Relaxed structures: P-4m2 CdZnTe2(100) [zincblende (110)] on C2/m SrBi2O4(100)

3 cells of CdZnTe2(100) on 3 of SrBi2O4(100), with [011] along [011]; the film is strained by −3.2% and −4.3% in the plane and +3.6% along its normal. The learned potential PET-MAD placed the film on the substrate, for up to three pairs of terminations. DFT then relaxed up to 6 Å on each side of the interface, with the rest of the substrate held and the rest of the film rigid, and the same atoms of each slab alone.

The interface (24 Bi, 15 Cd, 48 O, 12 Sr, 30 Te and 15 Zn atoms), relaxed in r2SCAN+rVV10:
144
Lattice="4.3374 6.0357 0 -8.6748 6.0357 0 0 0 53.76" pbc="T T F"
Bi -2.168 3.102 6.786
Bi 2.169 3.102 6.786
Bi -2.168 9.137 6.786
O -4.334 3.734 7.084
O 0.003 3.734 7.084
O -6.504 5.21 7.131
O -2.167 5.21 7.131
O 2.171 5.21 7.131
O -4.334 9.77 7.084
Bi -4.338 5.894 7.212
Bi -0.001 5.894 7.212
Bi -4.338 11.93 7.212
O -2.166 2.382 8.681
O -6.504 8.418 8.681
O -2.166 8.418 8.681
O -4.337 5.843 9.225
O 0.001 5.843 9.225
O -4.337 11.879 9.225
Sr -4.336 3.428 9.845
Sr 0.001 3.428 9.845
Sr -4.336 9.464 9.845
Sr -6.505 6.593 10.367
Sr -2.167 6.593 10.367
Sr 2.17 6.593 10.367
O -2.169 4.189 10.995
O 2.169 4.189 10.995
O -2.169 10.224 10.995
O 0 1.597 11.534
O -4.337 7.633 11.534
O 0 7.633 11.534
Bi -2.169 4.112 13.009
Bi 2.169 4.112 13.009
Bi -2.169 10.148 13.009
O -4.337 4.797 13.156
O 0 4.797 13.156
O -6.506 6.28 13.162
O -2.169 6.28 13.162
O 2.169 6.28 13.162
O -4.337 10.832 13.156
Bi 0 0.891 13.449
Bi -4.337 6.927 13.449
Bi 0 6.927 13.449
Bi -4.337 3.786 16.337
Bi 0 3.786 16.337
Bi -4.337 9.822 16.337
O -2.169 4.433 16.624
O 2.169 4.433 16.624
O -4.337 5.916 16.63
O 0 5.916 16.63
O -2.169 10.468 16.624
O -4.337 11.951 16.63
Bi -6.506 6.6 16.776
Bi -2.169 6.6 16.776
Bi 2.169 6.6 16.776
O -4.337 3.08 18.251
O 0 3.08 18.251
O -4.337 9.115 18.251
O -6.51 6.541 18.783
O -2.179 6.53 18.786
O 2.181 6.51 18.786
Sr -2.191 4.141 19.433
Sr 2.201 4.115 19.433
Sr -2.182 10.13 19.357
Sr 0.008 7.271 19.921
Sr 0.015 1.262 19.954
Sr -4.36 7.272 19.958
O 0.025 4.842 20.517
O -4.493 4.87 20.605
O -4.233 10.918 20.59
O -2.178 2.32 21.084
O -2.184 8.343 21.068
O -6.474 8.306 21.181
O -2.188 5.487 22.391
Bi -0.004 4.804 22.521
O 2.181 5.505 22.51
O 0.069 0.951 22.622
Bi -4.3 4.806 22.611
Bi -4.395 10.871 22.6
O -4.396 6.953 22.659
O 0.005 6.953 22.672
Bi -2.178 7.569 22.932
Bi -2.171 1.568 22.974
Bi -6.493 7.671 23.13
O -6.495 5.48 23.499
Cd -6.881 5.185 25.7
Te -2.251 4.59 25.888
Te 3.637 6.494 26.039
Te -3.717 8.689 26.038
Cd -0.118 3.046 26.598
Cd -1.583 7.126 26.666
Te -5.515 5.738 28.149
Zn -3.356 4.286 28.269
Te 1.77 3.723 28.431
Zn 2.578 6.201 28.377
Te 0.427 7.752 28.379
Zn -4.758 8.249 28.373
Cd -6.867 5.247 30.546
Te -2.144 4.675 30.607
Cd -1.143 7.261 30.631
Te -0.596 0.612 30.683
Cd 0.221 3.251 30.684
Te -3.525 8.683 30.652
Te 1.766 3.724 32.93
Zn -3.347 4.221 32.93
Te -5.463 5.735 32.93
Zn 2.436 6.233 32.93
Te 0.32 7.747 32.93
Zn -4.793 8.245 32.93
Te -0.649 0.625 35.224
Cd 0.279 3.228 35.226
Te -2.095 4.648 35.224
Cd -6.95 5.24 35.226
Cd -1.167 7.252 35.226
Te -3.54 8.672 35.224
Te 1.766 3.724 37.52
Zn -3.347 4.221 37.52
Te -5.463 5.735 37.52
Zn 2.436 6.233 37.52
Te 0.32 7.747 37.52
Zn -4.793 8.245 37.52
Te -0.649 0.625 39.814
Cd 0.279 3.228 39.816
Te -2.095 4.648 39.814
Cd -6.95 5.24 39.816
Cd -1.167 7.252 39.816
Te -3.54 8.672 39.814
Te 1.766 3.724 42.111
Zn -3.347 4.221 42.11
Te -5.463 5.735 42.111
Zn 2.436 6.233 42.11
Te 0.32 7.747 42.111
Zn -4.793 8.245 42.11
Te -0.562 0.66 44.308
Te -2.008 4.684 44.308
Te -3.454 8.708 44.308
Cd 0.405 3.276 44.551
Cd -6.824 5.287 44.551
Cd -1.04 7.299 44.551
Zn -3.727 4.099 46.128
Zn 2.056 6.111 46.128
Zn -5.173 8.123 46.128
Te 1.703 3.712 46.994
Te -5.526 5.724 46.994
Te 0.257 7.736 46.994

The strained slab of P-4m2 CdZnTe2(100) [zincblende (110)] alone (15 Cd, 30 Te and 15 Zn atoms), relaxed in r2SCAN+rVV10:
60
Lattice="4.3374 6.0357 0 -8.6748 6.0357 0 0 0 34.56" pbc="T T F"
Te -2.353 4.574 6.714
Te 3.431 6.586 6.714
Te -3.799 8.598 6.714
Cd -0.214 3.074 7.484
Cd -1.659 7.098 7.484
Cd -3.104 11.121 7.484
Zn -3.331 4.234 9.111
Zn 2.452 6.246 9.111
Zn -4.777 8.258 9.111
Te 1.756 3.729 9.248
Te -5.472 5.741 9.248
Te 0.31 7.753 9.248
Te -0.681 0.625 11.464
Cd 0.25 3.23 11.53
Te -2.128 4.65 11.464
Cd -6.979 5.241 11.529
Cd -1.196 7.254 11.529
Te -3.573 8.672 11.465
Te 1.763 3.724 13.782
Zn -3.349 4.222 13.781
Te -5.466 5.736 13.782
Zn 2.434 6.234 13.781
Te 0.317 7.748 13.782
Zn -4.795 8.246 13.781
Te -0.651 0.625 16.076
Cd 0.276 3.229 16.078
Te -2.097 4.649 16.076
Cd -6.953 5.241 16.078
Cd -1.17 7.253 16.078
Te -3.543 8.673 16.076
Te 1.763 3.724 18.372
Zn -3.349 4.222 18.371
Te -5.466 5.736 18.372
Zn 2.434 6.234 18.371
Te 0.317 7.748 18.372
Zn -4.795 8.246 18.371
Te -0.651 0.625 20.666
Cd 0.276 3.229 20.668
Te -2.097 4.649 20.666
Cd -6.953 5.241 20.668
Cd -1.17 7.253 20.668
Te -3.543 8.673 20.666
Te 1.763 3.724 22.962
Zn -3.349 4.222 22.962
Te -5.466 5.736 22.962
Zn 2.434 6.234 22.962
Te 0.317 7.748 22.962
Zn -4.795 8.246 22.962
Te -0.565 0.661 25.159
Te -2.011 4.685 25.159
Te -3.456 8.709 25.159
Cd 0.403 3.276 25.403
Cd -6.826 5.288 25.403
Cd -1.043 7.3 25.403
Zn -3.73 4.1 26.979
Zn 2.054 6.112 26.979
Zn -5.176 8.123 26.979
Te 1.7 3.713 27.846
Te -5.529 5.725 27.846
Te 0.254 7.737 27.846

The interface (24 Bi, 15 Cd, 48 O, 12 Sr, 30 Te and 15 Zn atoms), relaxed in r2SCAN+rVV10:
144
Lattice="4.3374 6.0357 0 -8.6748 6.0357 0 0 0 53.76" pbc="T T F"
Bi -2.168 3.102 6.571
Bi 2.169 3.102 6.571
Bi -2.168 9.137 6.571
O -4.334 3.734 6.869
O 0.003 3.734 6.869
O -6.504 5.21 6.916
O -2.167 5.21 6.916
O 2.171 5.21 6.916
O -4.334 9.77 6.869
Bi -4.338 5.894 6.997
Bi -0.001 5.894 6.997
Bi -4.338 11.93 6.997
O -2.166 2.382 8.466
O -6.504 8.418 8.466
O -2.166 8.418 8.466
O -4.337 5.843 9.01
O 0.001 5.843 9.01
O -4.337 11.879 9.01
Sr -4.336 3.428 9.63
Sr 0.001 3.428 9.63
Sr -4.336 9.464 9.63
Sr -6.505 6.593 10.152
Sr -2.167 6.593 10.152
Sr 2.17 6.593 10.152
O -2.169 4.189 10.78
O 2.169 4.189 10.78
O -2.169 10.224 10.78
O 0 1.597 11.319
O -4.337 7.633 11.319
O 0 7.633 11.319
Bi -2.169 4.112 12.794
Bi 2.169 4.112 12.794
Bi -2.169 10.148 12.794
O -4.337 4.797 12.941
O 0 4.797 12.941
O -6.506 6.28 12.947
O -2.169 6.28 12.947
O 2.169 6.28 12.947
O -4.337 10.832 12.941
Bi 0 0.891 13.234
Bi -4.337 6.927 13.234
Bi 0 6.927 13.234
Bi -4.337 3.786 16.122
Bi 0 3.786 16.122
Bi -4.337 9.822 16.122
O -2.169 4.433 16.409
O 2.169 4.433 16.409
O -4.337 5.916 16.415
O 0 5.916 16.415
O -2.169 10.468 16.409
O -4.337 11.951 16.415
Bi -6.506 6.6 16.561
Bi -2.169 6.6 16.561
Bi 2.169 6.6 16.561
O -4.337 3.08 18.036
O 0 3.08 18.036
O -4.337 9.115 18.036
O -6.508 6.536 18.574
O -2.172 6.534 18.573
O 2.171 6.521 18.573
Sr -2.177 4.127 19.19
Sr 2.176 4.116 19.195
Sr -2.171 10.153 19.179
Sr 0.001 1.251 19.728
Sr -4.343 7.286 19.731
Sr 0.002 7.277 19.713
O -4.364 4.874 20.336
O 0.005 4.856 20.329
O -4.32 10.904 20.342
O -2.178 2.305 20.881
O -6.498 8.335 20.936
O -2.17 8.337 20.9
Bi -4.344 4.801 22.343
Bi 0.008 4.803 22.334
Bi -4.348 10.848 22.349
O -2.168 5.477 22.388
O 2.166 5.5 22.398
O -0.002 0.944 22.468
O -6.513 5.477 22.519
O -4.34 6.963 22.489
O -0.001 6.964 22.474
Bi -2.178 1.567 22.767
Bi -6.508 7.588 22.823
Bi -2.165 7.575 22.774
Te -2.353 4.496 26.003
Te 3.448 6.479 26.083
Te -3.858 8.515 26.099
Zn -0.58 2.86 26.917
Zn -2.036 6.887 26.917
Zn -3.442 10.895 26.975
Cd -3.671 4.046 28.424
Cd 2.076 6.055 28.467
Cd -5.181 8.082 28.502
Te -0.318 7.48 28.748
Te 1.102 3.455 28.776
Te -6.068 5.453 28.792
Te -2.34 4.503 30.895
Te 3.452 6.509 30.904
Te -3.771 8.525 30.914
Zn -0.214 2.992 31.014
Zn -1.636 7.016 30.995
Zn -3.089 11.038 31.008
Te 1.081 3.433 33.25
Te -6.148 5.445 33.25
Te -0.365 7.457 33.25
Cd -3.775 4.024 33.252
Cd 2.008 6.036 33.252
Cd -5.221 8.048 33.252
Zn -0.171 3.005 35.545
Te -2.288 4.52 35.546
Te 3.495 6.532 35.546
Zn -1.617 7.029 35.545
Te -3.734 8.543 35.546
Zn -3.063 11.053 35.545
Te 1.081 3.433 37.84
Cd -3.775 4.024 37.842
Te -6.148 5.445 37.84
Cd 2.008 6.036 37.842
Te -0.365 7.457 37.84
Cd -5.221 8.048 37.842
Zn -0.171 3.005 40.135
Te -2.288 4.52 40.136
Te 3.495 6.532 40.136
Zn -1.617 7.029 40.135
Te -3.734 8.543 40.136
Zn -3.063 11.053 40.135
Te 1.081 3.433 42.43
Cd -3.775 4.024 42.432
Te -6.148 5.445 42.43
Cd 2.008 6.036 42.432
Te -0.365 7.457 42.43
Cd -5.221 8.048 42.432
Te -2.25 4.53 44.686
Te 3.533 6.542 44.686
Te -3.696 8.554 44.686
Zn -0.103 3.026 44.791
Zn -1.549 7.05 44.791
Zn -2.995 11.073 44.791
Cd -4.222 3.875 46.447
Cd 1.561 5.887 46.447
Cd -5.668 7.899 46.447
Te 0.861 3.361 47.197
Te -6.368 5.373 47.197
Te -0.585 7.385 47.197

The strained slab of P-4m2 CdZnTe2(100) [zincblende (110)] alone (15 Cd, 30 Te and 15 Zn atoms), relaxed in r2SCAN+rVV10:
60
Lattice="4.3374 6.0357 0 -8.6748 6.0357 0 0 0 34.56" pbc="T T F"
Te -2.373 4.5 6.711
Te 3.41 6.512 6.711
Te -3.819 8.524 6.711
Zn -0.588 2.87 7.603
Zn -2.033 6.894 7.603
Zn -3.479 10.918 7.603
Cd -3.713 4.05 9.122
Cd 2.07 6.062 9.122
Cd -5.159 8.074 9.122
Te 1.119 3.452 9.436
Te -6.11 5.464 9.436
Te -0.327 7.476 9.436
Te -2.329 4.504 11.559
Te 3.454 6.516 11.559
Te -3.775 8.528 11.559
Zn -0.204 2.992 11.671
Zn -1.65 7.016 11.671
Zn -3.095 11.04 11.671
Te 1.088 3.436 13.902
Cd -3.767 4.027 13.904
Te -6.141 5.447 13.902
Cd 2.016 6.039 13.904
Te -0.357 7.459 13.902
Cd -5.213 8.051 13.904
Zn -0.164 3.008 16.198
Te -2.281 4.522 16.198
Te 3.503 6.534 16.198
Zn -1.61 7.032 16.198
Te -3.726 8.546 16.198
Zn -3.056 11.056 16.198
Te 1.088 3.436 18.492
Cd -3.767 4.027 18.494
Te -6.141 5.447 18.492
Cd 2.016 6.039 18.494
Te -0.357 7.459 18.492
Cd -5.213 8.051 18.494
Zn -0.164 3.008 20.787
Te -2.281 4.522 20.788
Te 3.503 6.534 20.788
Zn -1.61 7.032 20.787
Te -3.726 8.546 20.788
Zn -3.056 11.056 20.787
Te 1.088 3.436 23.082
Cd -3.767 4.027 23.084
Te -6.141 5.447 23.082
Cd 2.016 6.039 23.084
Te -0.357 7.459 23.082
Cd -5.213 8.051 23.084
Te -2.243 4.533 25.338
Te 3.54 6.545 25.338
Te -3.689 8.557 25.338
Zn -0.096 3.029 25.443
Zn -1.542 7.053 25.443
Zn -2.987 11.076 25.443
Cd -4.214 3.878 27.099
Cd 1.569 5.89 27.099
Cd -5.66 7.902 27.099
Te 0.868 3.364 27.849
Te -6.361 5.376 27.849
Te -0.577 7.388 27.849
